Relaxed structures from a DFT study of Lu in place of Al at the 180° domain wall on (21-30) in wurtzite AlN

They can include metastable forms and reference structures, such as a clean host or a free molecule. Learned potentials proposed many of the starting structures, and made any amorphous part.

The defect with the wall at one place (Al107LuN108), relaxed in r2SCAN+rVV10:
216
Lattice="9.9454 0 0 0 8.2116 0 -0.0002 2.931 27.5021" pbc="T T T"
N 2.643 0.242 0.372
N 7.615 0.242 0.373
Al 4.556 0.252 0.378
Al 9.529 0.252 0.377
N 0.156 1.982 0.709
Al 2.071 1.971 0.713
N 5.128 1.982 0.711
Al 7.042 1.97 0.714
N 2.641 5.529 1.392
Al 4.559 5.53 1.401
N 7.612 5.528 1.393
Al 9.532 5.53 1.397
N 0.171 7.278 1.702
Al 2.057 7.272 1.696
N 5.143 7.278 1.705
Al 7.028 7.273 1.696
N 2.655 2.591 2.381
Al 4.544 2.588 2.378
N 7.627 2.591 2.382
Al 9.517 2.588 2.374
N 0.17 4.34 2.712
Al 2.061 4.346 2.712
N 5.142 4.34 2.721
Al 7.032 4.346 2.713
N 2.652 7.867 3.391
Al 4.547 7.869 3.398
N 7.624 7.868 3.392
Al 9.52 7.869 3.393
N 0.167 1.413 3.724
Al 2.063 1.412 3.731
N 5.139 1.414 3.733
Al 7.035 1.412 3.732
N 2.655 4.932 4.405
Al 4.549 4.931 4.412
N 7.625 4.932 4.406
Al 9.521 4.932 4.399
N 0.167 6.689 4.736
Al 2.066 6.691 4.74
N 5.14 6.691 4.745
Al 7.038 6.692 4.741
N 2.656 1.999 5.421
Al 4.552 1.999 5.424
N 7.627 2 5.421
Al 9.525 1.999 5.412
N 0.17 3.757 5.736
Al 2.067 3.758 5.754
N 5.141 3.757 5.761
Al 7.036 3.758 5.755
N 2.656 7.278 6.433
Al 4.552 7.277 6.437
N 7.628 7.279 6.434
Al 9.526 7.277 6.427
N 0.171 0.822 6.758
Al 2.067 0.824 6.77
N 5.143 0.825 6.777
Al 7.04 0.826 6.773
N 2.662 4.346 7.444
N 7.625 4.347 7.445
Al 9.524 4.347 7.415
Al 4.556 4.345 7.455
N 0.17 6.096 7.771
Al 2.068 6.101 7.781
N 5.142 6.106 7.791
Al 7.036 6.105 7.783
Al 9.533 1.41 8.447
N 2.657 1.409 8.463
Al 4.553 1.412 8.468
N 7.633 1.411 8.465
N 0.174 3.178 8.742
Al 2.07 3.171 8.789
N 5.147 3.169 8.81
Al 7.04 3.169 8.795
N 2.662 6.687 9.476
Al 4.55 6.689 9.487
N 7.632 6.692 9.476
Al 9.524 6.672 9.463
N 0.178 8.411 9.772
Al 2.068 8.44 9.815
N 5.148 8.447 9.823
Al 7.035 8.447 9.816
Al 9.528 3.774 10.422
N 2.684 3.765 10.479
Al 4.563 3.767 10.509
N 7.639 3.769 10.49
N 0.159 5.514 10.817
Al 2.084 5.505 10.808
N 5.13 5.515 10.818
Al 7.049 5.517 10.809
Al 9.534 9.039 11.421
N 2.669 9.037 11.483
Al 4.577 9.062 11.502
N 7.619 9.053 11.485
N 0.218 2.524 11.599
Al 2.105 2.56 11.787
Al 7.067 2.578 11.821
N 5.164 2.59 11.852
N 2.178 6.11 12.592
Al 5.224 6.13 12.594
N 7.128 6.137 12.583
Al 0.261 6.189 12.59
Al 2.743 7.846 12.938
N 4.654 7.857 12.945
Al 7.723 7.861 12.939
N 9.645 7.924 12.928
Lu 0.043 3.163 13.603
N 2.255 3.159 13.574
Al 5.246 3.181 13.633
N 7.258 3.18 13.63
Al 2.771 4.919 13.917
N 4.672 4.937 13.939
Al 7.682 5.014 13.957
N 9.54 5.186 13.984
N 2.157 8.446 14.622
Al 5.23 8.437 14.621
N 7.112 8.423 14.624
Al 0.26 8.401 14.667
Al 2.764 1.996 14.945
Al 7.675 1.948 15.036
N 4.671 1.995 14.966
N 9.53 1.83 15.171
N 2.165 5.507 15.626
Al 0.265 5.545 15.678
Al 5.218 5.523 15.657
N 7.103 5.522 15.669
Al 2.742 7.273 15.984
N 4.633 7.281 15.987
Al 7.721 7.272 16.002
N 9.615 7.264 16.042
Al 0.258 2.547 16.731
N 2.16 2.572 16.653
Al 5.216 2.584 16.68
N 7.1 2.584 16.699
Al 2.735 4.337 16.993
N 4.629 4.343 17.001
Al 7.711 4.34 17.005
N 9.615 4.326 16.999
Al 0.255 7.866 17.711
N 2.153 7.858 17.68
Al 5.227 7.863 17.681
N 7.124 7.866 17.686
Al 2.742 9.616 18.02
N 4.634 9.618 18.025
Al 7.716 9.621 18.042
N 9.612 9.612 18.087
Al 0.253 4.925 18.699
N 2.151 4.926 18.689
Al 5.229 4.928 18.693
N 7.128 4.929 18.698
Al 2.743 6.685 19.032
N 4.64 6.686 19.032
Al 7.715 6.688 19.038
N 9.612 6.68 19.048
Al 0.261 10.207 19.749
N 2.158 10.208 19.715
Al 5.227 10.207 19.716
N 7.122 10.209 19.726
Al 2.744 3.756 20.045
N 4.641 3.756 20.046
Al 7.715 3.756 20.052
N 9.613 3.756 20.057
Al 0.258 7.272 20.735
N 2.156 7.274 20.724
Al 5.231 7.274 20.725
N 7.128 7.276 20.728
Al 2.747 9.032 21.066
N 4.642 9.032 21.066
Al 7.717 9.033 21.072
N 9.614 9.028 21.086
Al 0.259 4.344 21.744
N 2.157 4.343 21.737
Al 5.232 4.342 21.738
N 7.128 4.344 21.741
Al 2.747 6.101 22.076
N 4.643 6.1 22.076
Al 7.718 6.101 22.079
N 9.615 6.099 22.084
Al 0.26 9.62 22.768
N 2.159 9.622 22.758
Al 5.232 9.62 22.758
N 7.129 9.622 22.762
Al 2.749 3.17 23.087
N 4.644 3.169 23.089
Al 7.721 3.17 23.089
N 9.617 3.169 23.093
Al 0.262 6.688 23.77
N 2.159 6.687 23.767
Al 5.235 6.688 23.766
N 7.131 6.687 23.769
Al 2.751 8.443 24.103
N 4.646 8.444 24.108
Al 7.723 8.443 24.105
N 9.618 8.443 24.114
Al 0.265 3.755 24.786
N 2.156 3.76 24.778
Al 5.237 3.755 24.783
N 7.128 3.76 24.779
Al 2.754 5.512 25.121
N 4.643 5.51 25.116
Al 7.726 5.512 25.122
N 9.615 5.509 25.118
Al 0.269 9.04 25.805
N 2.155 9.035 25.795
Al 5.242 9.04 25.802
N 7.126 9.035 25.796
Al 2.739 10.783 26.098
N 4.658 10.784 26.105
Al 7.711 10.783 26.099
N 9.63 10.784 26.106
Al 0.255 6.13 26.785
N 2.17 6.119 26.787
Al 5.227 6.13 26.784
N 7.141 6.118 26.788
Al 2.743 7.849 27.12
Al 7.713 7.848 27.121
N 4.656 7.859 27.126
N 9.627 7.859 27.125

The defect with the wall at one place (Al107LuN108), relaxed in r2SCAN+rVV10:
216
Lattice="9.9454 0 0 0 8.2116 0 -0.0002 2.931 27.5021" pbc="T T T"
N 2.643 0.242 0.373
N 7.615 0.242 0.373
Al 4.557 0.252 0.378
Al 9.529 0.253 0.378
N 0.157 1.982 0.71
Al 2.071 1.971 0.714
N 5.128 1.982 0.712
Al 7.042 1.971 0.714
N 2.641 5.529 1.392
Al 4.559 5.53 1.4
N 7.612 5.529 1.392
Al 9.531 5.531 1.397
N 0.171 7.278 1.702
Al 2.056 7.273 1.696
N 5.143 7.279 1.705
Al 7.028 7.273 1.696
N 2.655 2.591 2.382
Al 4.544 2.589 2.378
N 7.627 2.592 2.382
Al 9.517 2.589 2.374
N 0.17 4.341 2.712
Al 2.06 4.347 2.712
N 5.141 4.341 2.72
Al 7.031 4.347 2.712
N 2.651 7.868 3.392
Al 4.546 7.869 3.397
N 7.623 7.868 3.391
Al 9.519 7.869 3.393
N 0.166 1.413 3.725
Al 2.062 1.413 3.731
N 5.138 1.415 3.732
Al 7.035 1.413 3.732
N 2.654 4.934 4.404
Al 4.548 4.933 4.41
N 7.624 4.934 4.404
Al 9.52 4.934 4.398
N 0.166 6.69 4.737
Al 2.064 6.692 4.742
N 5.138 6.692 4.745
Al 7.036 6.693 4.741
N 2.654 2 5.421
Al 4.55 2 5.423
N 7.626 2.001 5.421
Al 9.523 1.999 5.413
N 0.169 3.757 5.734
Al 2.065 3.76 5.752
N 5.139 3.758 5.759
Al 7.034 3.76 5.752
N 2.654 7.279 6.435
Al 4.55 7.28 6.437
N 7.626 7.281 6.432
Al 9.524 7.279 6.428
N 0.169 0.824 6.76
Al 2.065 0.826 6.772
N 5.141 0.827 6.777
Al 7.038 0.827 6.773
N 2.66 4.347 7.441
N 7.623 4.349 7.441
Al 9.521 4.348 7.412
Al 4.553 4.346 7.451
N 0.169 6.095 7.771
Al 2.067 6.101 7.785
N 5.139 6.106 7.79
Al 7.035 6.106 7.781
N 2.654 1.413 8.467
Al 4.553 1.414 8.47
N 7.631 1.415 8.466
Al 9.532 1.412 8.451
N 0.172 3.183 8.74
Al 2.067 3.178 8.789
N 5.145 3.174 8.805
Al 7.038 3.174 8.791
N 2.653 6.683 9.481
Al 4.548 6.693 9.481
N 7.626 6.689 9.471
Al 9.523 6.674 9.458
N 0.171 8.413 9.776
Al 2.066 8.44 9.81
Al 7.036 8.448 9.81
N 5.143 8.452 9.825
Al 9.526 3.77 10.419
N 2.678 3.773 10.477
Al 4.562 3.765 10.503
N 7.633 3.773 10.483
N 0.163 5.521 10.847
N 5.14 5.521 10.836
Al 7.025 5.525 10.826
Al 2.064 5.517 10.85
N 2.678 9.022 11.505
Al 4.556 9.047 11.525
N 7.634 9.039 11.508
Al 9.525 9.018 11.451
N 0.213 2.517 11.591
Al 2.106 2.564 11.778
N 5.159 2.587 11.843
Al 7.068 2.582 11.811
N 2.651 6.12 12.525
Al 4.568 6.139 12.513
N 7.575 6.147 12.491
Al 9.494 6.207 12.504
N 0.16 7.923 12.852
Al 2.077 7.861 12.855
N 5.118 7.876 12.863
Al 7.026 7.875 12.851
Lu 0.05 3.166 13.596
N 2.254 3.154 13.569
Al 5.252 3.183 13.624
N 7.252 3.175 13.622
Al 2.764 4.896 13.953
N 4.697 4.925 13.956
Al 7.665 4.997 13.979
N 9.556 5.165 14.016
N 2.176 8.446 14.645
N 7.12 8.425 14.65
Al 0.25 8.4 14.693
Al 5.211 8.445 14.655
Al 2.768 1.987 14.94
Al 7.68 1.942 15.028
N 4.669 2 14.963
N 9.532 1.833 15.165
N 2.167 5.506 15.635
Al 0.272 5.542 15.684
Al 5.224 5.521 15.654
N 7.103 5.526 15.674
Al 2.746 7.271 15.983
N 4.631 7.273 15.99
Al 7.726 7.273 15.999
N 9.616 7.259 16.049
Al 0.261 2.548 16.73
N 2.163 2.572 16.651
Al 5.22 2.586 16.678
N 7.104 2.585 16.694
Al 2.741 4.334 17
N 4.633 4.343 17.004
Al 7.716 4.338 17.007
N 9.619 4.324 17.006
Al 0.26 7.865 17.717
N 2.157 7.855 17.683
Al 5.231 7.86 17.684
N 7.127 7.864 17.688
Al 2.744 9.614 18.018
N 4.638 9.617 18.022
Al 7.718 9.62 18.039
N 9.614 9.611 18.085
Al 0.256 4.923 18.704
N 2.154 4.925 18.692
Al 5.232 4.927 18.695
N 7.131 4.928 18.699
Al 2.746 6.684 19.034
N 4.643 6.685 19.034
Al 7.718 6.687 19.039
N 9.614 6.678 19.052
Al 0.264 10.207 19.748
N 2.161 10.207 19.715
Al 5.23 10.206 19.715
N 7.125 10.208 19.725
Al 2.747 3.754 20.047
N 4.643 3.755 20.047
Al 7.718 3.754 20.053
N 9.615 3.754 20.059
Al 0.26 7.271 20.737
N 2.158 7.273 20.726
Al 5.233 7.273 20.726
N 7.13 7.275 20.73
Al 2.749 9.031 21.066
N 4.644 9.031 21.066
Al 7.719 9.032 21.072
N 9.617 9.027 21.085
Al 0.261 4.343 21.746
N 2.159 4.342 21.738
Al 5.234 4.341 21.739
N 7.13 4.343 21.742
Al 2.749 6.1 22.078
N 4.645 6.099 22.077
Al 7.72 6.1 22.08
N 9.617 6.098 22.085
Al 0.262 9.619 22.768
N 2.16 9.621 22.758
Al 5.233 9.62 22.758
N 7.131 9.622 22.761
Al 2.75 3.169 23.088
N 4.646 3.169 23.09
Al 7.723 3.169 23.09
N 9.619 3.168 23.095
Al 0.264 6.688 23.771
N 2.16 6.686 23.768
Al 5.236 6.688 23.766
N 7.132 6.686 23.77
Al 2.752 8.443 24.103
N 4.647 8.444 24.107
Al 7.724 8.443 24.105
N 9.62 8.443 24.114
Al 0.266 3.755 24.787
N 2.157 3.76 24.778
Al 5.239 3.754 24.784
N 7.129 3.76 24.78
Al 2.755 5.512 25.122
N 4.644 5.509 25.116
Al 7.727 5.512 25.122
N 9.616 5.509 25.119
Al 0.27 9.04 25.805
N 2.156 9.034 25.795
Al 5.242 9.04 25.802
N 7.127 9.035 25.796
Al 2.74 10.783 26.098
N 4.659 10.784 26.106
Al 7.711 10.783 26.099
N 9.631 10.784 26.107
Al 0.256 6.13 26.785
N 2.17 6.119 26.788
Al 5.228 6.13 26.785
N 7.142 6.118 26.788
Al 2.743 7.849 27.12
Al 7.714 7.848 27.12
N 4.656 7.859 27.126
N 9.627 7.859 27.125

The defect with the wall at one place (Al107LuN108), relaxed in r2SCAN+rVV10:
216
Lattice="9.9454 0 0 0 8.2116 0 -0.0002 2.931 27.5021" pbc="T T T"
N 2.647 0.242 0.375
N 7.619 0.241 0.375
Al 4.56 0.252 0.38
Al 9.532 0.252 0.379
N 0.16 1.982 0.711
Al 2.074 1.97 0.715
N 5.132 1.982 0.713
Al 7.046 1.97 0.715
N 2.644 5.529 1.393
Al 4.563 5.53 1.401
N 7.615 5.529 1.394
Al 9.535 5.531 1.399
N 0.174 7.278 1.704
Al 2.06 7.273 1.698
N 5.146 7.278 1.707
Al 7.032 7.273 1.698
N 2.658 2.592 2.383
Al 4.547 2.589 2.379
N 7.63 2.592 2.383
Al 9.52 2.589 2.375
N 0.173 4.341 2.714
Al 2.063 4.347 2.713
N 5.145 4.341 2.721
Al 7.035 4.347 2.714
N 2.654 7.869 3.393
Al 4.55 7.87 3.399
N 7.626 7.868 3.394
Al 9.522 7.87 3.395
N 0.168 1.414 3.726
Al 2.065 1.413 3.732
N 5.141 1.415 3.733
Al 7.037 1.413 3.734
N 2.656 4.935 4.405
Al 4.551 4.933 4.411
N 7.627 4.933 4.408
Al 9.522 4.934 4.4
N 0.168 6.691 4.739
Al 2.067 6.693 4.742
N 5.141 6.692 4.746
Al 7.039 6.693 4.745
N 2.656 2.002 5.421
Al 4.553 2.001 5.423
N 7.628 2.001 5.423
Al 9.525 2 5.414
N 0.171 3.758 5.737
Al 2.067 3.761 5.752
N 5.142 3.759 5.759
Al 7.037 3.76 5.758
N 2.656 7.281 6.435
Al 4.553 7.28 6.438
N 7.628 7.279 6.438
Al 9.526 7.279 6.43
N 0.171 0.825 6.76
Al 2.067 0.828 6.771
N 5.142 0.828 6.776
Al 7.04 0.827 6.775
Al 4.556 4.348 7.449
N 7.625 4.348 7.449
Al 9.521 4.35 7.416
N 2.662 4.35 7.439
N 0.171 6.097 7.774
Al 2.069 6.104 7.784
N 5.142 6.107 7.792
Al 7.038 6.105 7.79
Al 9.532 1.412 8.448
N 2.655 1.418 8.465
Al 4.553 1.416 8.467
N 7.633 1.413 8.466
N 0.17 3.183 8.744
Al 2.066 3.182 8.787
N 5.148 3.174 8.802
Al 7.042 3.171 8.804
N 2.658 6.691 9.477
Al 4.556 6.694 9.485
N 7.628 6.687 9.485
Al 9.525 6.675 9.464
N 0.17 8.418 9.775
Al 2.065 8.447 9.808
N 5.146 8.454 9.818
Al 7.038 8.45 9.815
Al 9.524 3.766 10.425
N 2.681 3.785 10.469
Al 4.566 3.774 10.488
N 7.622 3.754 10.506
N 0.163 5.521 10.846
Al 2.067 5.526 10.835
N 5.151 5.527 10.844
Al 7.043 5.518 10.843
Al 9.518 9.026 11.447
N 2.681 9.027 11.501
Al 4.56 9.031 11.516
N 7.621 9.041 11.513
N 0.253 2.518 11.597
Al 2.107 2.573 11.772
N 5.111 2.591 11.859
Al 7.014 2.582 11.875
N 2.676 6.136 12.519
Al 4.553 6.127 12.536
N 7.623 6.1 12.549
Al 9.514 6.182 12.538
N 0.144 7.93 12.841
Al 2.067 7.878 12.842
N 5.133 7.868 12.856
Al 7.048 7.859 12.857
N 2.528 3.19 13.538
Al 4.529 3.198 13.539
Lu 9.734 3.182 13.548
N 7.529 3.154 13.58
N 5.081 4.938 13.887
Al 7.014 4.91 13.886
Al 2.125 5.012 13.899
N 0.237 5.19 13.927
N 2.162 8.431 14.644
N 7.126 8.427 14.649
Al 5.218 8.462 14.641
Al 0.245 8.392 14.684
Al 7.689 1.939 15.023
Al 2.714 1.96 14.996
N 4.621 1.988 14.974
N 9.58 1.834 15.168
N 2.223 5.526 15.706
Al 5.205 5.528 15.679
N 7.124 5.512 15.665
Al 0.298 5.554 15.728
Al 2.768 7.28 15.996
N 4.646 7.287 15.986
Al 7.721 7.254 15.984
N 9.606 7.254 16.041
Al 0.263 2.55 16.736
N 2.156 2.579 16.678
Al 5.227 2.582 16.658
N 7.111 2.578 16.683
Al 2.763 4.332 17.019
N 4.647 4.334 17.01
Al 7.72 4.336 16.991
N 9.621 4.324 17.005
Al 0.259 7.868 17.712
N 2.159 7.865 17.688
Al 5.242 7.864 17.685
N 7.134 7.857 17.683
Al 2.752 9.617 18.034
N 4.645 9.62 18.02
Al 7.719 9.615 18.034
N 9.614 9.611 18.088
Al 0.263 4.921 18.709
N 2.16 4.923 18.705
Al 5.244 4.924 18.699
N 7.14 4.923 18.694
Al 2.749 6.684 19.036
N 4.649 6.684 19.03
Al 7.724 6.683 19.035
N 9.622 6.678 19.049
N 2.165 10.208 19.724
Al 5.236 10.206 19.714
N 7.13 10.205 19.722
Al 0.267 10.204 19.75
N 4.65 3.754 20.05
Al 2.753 3.755 20.057
Al 7.723 3.752 20.051
N 9.62 3.752 20.061
Al 0.266 7.271 20.737
N 2.164 7.273 20.729
Al 5.238 7.272 20.724
N 7.135 7.272 20.727
Al 2.754 9.03 21.071
N 4.65 9.03 21.066
Al 7.724 9.03 21.07
N 9.621 9.025 21.087
Al 0.266 4.342 21.749
N 2.163 4.342 21.745
Al 5.24 4.34 21.741
N 7.136 4.341 21.741
Al 2.754 6.099 22.08
N 4.65 6.099 22.077
Al 7.725 6.099 22.079
N 9.622 6.097 22.085
Al 0.267 9.618 22.77
N 2.165 9.62 22.762
Al 5.239 9.619 22.758
N 7.136 9.62 22.761
Al 2.755 3.168 23.092
N 4.651 3.167 23.091
Al 7.727 3.167 23.09
N 9.623 3.167 23.096
Al 0.268 6.687 23.772
N 2.165 6.686 23.77
Al 5.241 6.687 23.767
N 7.137 6.685 23.769
Al 2.757 8.442 24.106
N 4.652 8.443 24.108
Al 7.728 8.442 24.105
N 9.624 8.442 24.116
Al 0.27 3.754 24.789
N 2.161 3.759 24.782
Al 5.243 3.753 24.786
N 7.133 3.759 24.78
Al 2.759 5.511 25.123
N 4.648 5.509 25.117
Al 7.731 5.511 25.123
N 9.62 5.508 25.12
Al 0.274 9.039 25.807
N 2.159 9.034 25.797
Al 5.246 9.039 25.803
N 7.131 9.034 25.796
Al 2.744 10.782 26.101
N 4.663 10.784 26.107
Al 7.715 10.782 26.1
N 9.635 10.783 26.108
Al 0.259 6.13 26.786
N 2.174 6.118 26.789
Al 5.232 6.13 26.785
N 7.146 6.118 26.789
Al 2.747 7.848 27.122
Al 7.717 7.848 27.122
N 4.66 7.859 27.127
N 9.631 7.858 27.127

The defect with the wall at one place (Al107LuN108), relaxed in r2SCAN+rVV10:
216
Lattice="9.9454 0 0 0 8.2116 0 -0.0002 2.931 27.5021" pbc="T T T"
N 2.647 0.241 0.375
N 7.619 0.241 0.374
Al 4.561 0.253 0.381
Al 9.533 0.253 0.379
N 0.159 1.982 0.711
Al 2.074 1.97 0.716
N 5.132 1.983 0.713
Al 7.046 1.97 0.715
N 2.643 5.528 1.394
Al 4.562 5.53 1.403
N 7.614 5.528 1.394
Al 9.534 5.53 1.4
N 0.172 7.278 1.705
Al 2.058 7.272 1.698
N 5.145 7.278 1.708
Al 7.03 7.272 1.698
N 2.656 2.591 2.384
Al 4.545 2.588 2.38
N 7.628 2.591 2.384
Al 9.518 2.589 2.376
N 0.17 4.341 2.716
Al 2.06 4.346 2.714
N 5.142 4.341 2.723
Al 7.032 4.346 2.715
N 2.651 7.867 3.393
Al 4.546 7.869 3.4
N 7.623 7.867 3.394
Al 9.518 7.869 3.395
N 0.164 1.413 3.728
Al 2.061 1.412 3.734
N 5.137 1.414 3.734
Al 7.033 1.412 3.734
N 2.651 4.932 4.408
Al 4.546 4.932 4.413
N 7.622 4.932 4.409
Al 9.518 4.932 4.403
N 0.163 6.69 4.74
Al 2.062 6.691 4.743
N 5.136 6.691 4.747
Al 7.034 6.692 4.744
N 2.65 2 5.423
Al 4.546 1.999 5.424
N 7.622 2 5.424
Al 9.519 1.999 5.416
N 0.164 3.757 5.742
Al 2.061 3.759 5.756
N 5.136 3.757 5.761
Al 7.031 3.758 5.757
N 2.649 7.279 6.436
Al 4.545 7.278 6.438
N 7.621 7.278 6.437
Al 9.519 7.278 6.43
N 0.163 0.823 6.763
Al 2.06 0.826 6.774
N 5.134 0.826 6.778
Al 7.032 0.825 6.775
N 2.651 4.346 7.445
N 7.618 4.346 7.448
Al 9.514 4.347 7.422
Al 4.546 4.345 7.451
N 0.162 6.097 7.775
Al 2.06 6.102 7.785
N 5.134 6.104 7.791
Al 7.029 6.104 7.787
N 2.646 1.414 8.468
Al 4.543 1.413 8.469
N 7.622 1.412 8.466
Al 9.521 1.41 8.451
N 0.159 3.178 8.755
Al 2.056 3.176 8.794
N 5.136 3.172 8.805
Al 7.031 3.171 8.8
N 2.648 6.689 9.477
Al 4.545 6.69 9.482
N 7.618 6.687 9.481
Al 9.514 6.677 9.463
N 0.159 8.422 9.784
Al 2.056 8.444 9.815
N 5.135 8.449 9.82
Al 7.03 8.448 9.816
Al 9.518 3.762 10.438
N 2.658 3.777 10.48
Al 4.543 3.77 10.491
N 7.612 3.755 10.501
N 0.151 5.522 10.839
Al 2.054 5.524 10.835
N 5.138 5.524 10.843
Al 7.032 5.52 10.837
N 2.659 9.018 11.509
Al 4.543 9.026 11.513
N 7.611 9.04 11.513
Al 9.515 9.027 11.456
N 0.231 2.53 11.646
Al 2.093 2.571 11.804
Al 6.975 2.579 11.84
N 5.081 2.586 11.855
N 2.658 6.128 12.517
Al 4.537 6.12 12.531
N 7.615 6.105 12.539
Al 9.514 6.163 12.53
N 0.152 7.918 12.864
Al 2.049 7.874 12.878
N 5.148 7.868 12.878
Al 7.034 7.868 12.883
N 2.579 3.168 13.565
Al 4.513 3.177 13.572
N 7.439 3.166 13.56
Lu 9.58 3.17 13.58
N 5.052 4.944 13.889
Al 6.972 4.936 13.864
Al 2.119 4.983 13.89
N 0.228 5.151 13.913
N 2.659 8.431 14.557
Al 9.534 8.418 14.596
Al 4.559 8.458 14.557
N 7.606 8.455 14.568
N 5.063 1.994 14.925
Al 6.976 1.963 14.907
Al 2.119 1.946 14.957
N 0.238 1.836 15.083
N 7.122 5.505 15.649
N 2.218 5.521 15.696
Al 5.208 5.53 15.678
Al 0.303 5.562 15.709
Al 7.699 7.234 16.011
N 9.606 7.244 16.049
Al 2.766 7.256 16.022
N 4.676 7.273 16.013
N 2.229 2.598 16.724
Al 5.209 2.592 16.709
N 7.133 2.578 16.679
Al 0.308 2.568 16.765
Al 2.784 4.343 17.022
N 4.661 4.347 17.017
Al 7.734 4.325 16.974
N 9.633 4.327 16.992
Al 0.271 7.873 17.692
N 2.166 7.872 17.688
Al 5.255 7.865 17.687
N 7.14 7.863 17.686
Al 2.776 9.619 18.044
N 4.66 9.612 18.04
Al 7.732 9.622 18.015
N 9.622 9.615 18.069
Al 0.272 4.931 18.702
N 2.169 4.934 18.706
Al 5.259 4.934 18.704
N 7.156 4.927 18.683
Al 2.759 6.69 19.041
N 4.658 6.689 19.037
Al 7.738 6.686 19.035
N 9.633 6.688 19.042
Al 0.276 10.206 19.744
N 2.173 10.208 19.73
Al 5.253 10.208 19.725
N 7.145 10.207 19.715
N 4.661 3.757 20.049
Al 7.735 3.755 20.044
Al 2.761 3.758 20.054
N 9.632 3.756 20.053
Al 0.275 7.274 20.733
N 2.172 7.278 20.732
Al 5.248 7.276 20.729
N 7.145 7.274 20.725
Al 2.763 9.034 21.076
N 4.659 9.033 21.072
Al 7.733 9.033 21.067
N 9.629 9.029 21.082
Al 0.275 4.344 21.744
N 2.172 4.345 21.744
Al 5.247 4.343 21.742
N 7.144 4.343 21.736
Al 2.761 6.102 22.081
N 4.658 6.101 22.079
Al 7.733 6.101 22.078
N 9.63 6.1 22.082
Al 0.273 9.62 22.768
N 2.171 9.623 22.765
Al 5.246 9.621 22.762
N 7.143 9.622 22.758
Al 2.761 3.171 23.092
N 4.657 3.17 23.092
Al 7.734 3.17 23.087
N 9.63 3.17 23.093
Al 0.273 6.689 23.77
N 2.17 6.687 23.771
Al 5.246 6.689 23.768
N 7.143 6.686 23.768
Al 2.762 8.443 24.108
N 4.657 8.445 24.111
Al 7.734 8.443 24.104
N 9.629 8.444 24.113
Al 0.274 3.755 24.787
N 2.165 3.761 24.781
Al 5.247 3.755 24.787
N 7.138 3.76 24.778
Al 2.762 5.512 25.124
N 4.652 5.51 25.118
Al 7.735 5.512 25.122
N 9.624 5.51 25.119
Al 0.277 9.04 25.806
N 2.162 9.035 25.798
Al 5.249 9.04 25.805
N 7.134 9.034 25.795
Al 2.746 10.783 26.101
N 4.665 10.785 26.108
Al 7.718 10.782 26.099
N 9.637 10.785 26.107
Al 0.261 6.131 26.786
N 2.175 6.118 26.79
Al 5.233 6.131 26.787
N 7.147 6.117 26.789
Al 2.747 7.848 27.123
Al 7.719 7.848 27.121
N 4.661 7.86 27.129
N 9.632 7.859 27.127
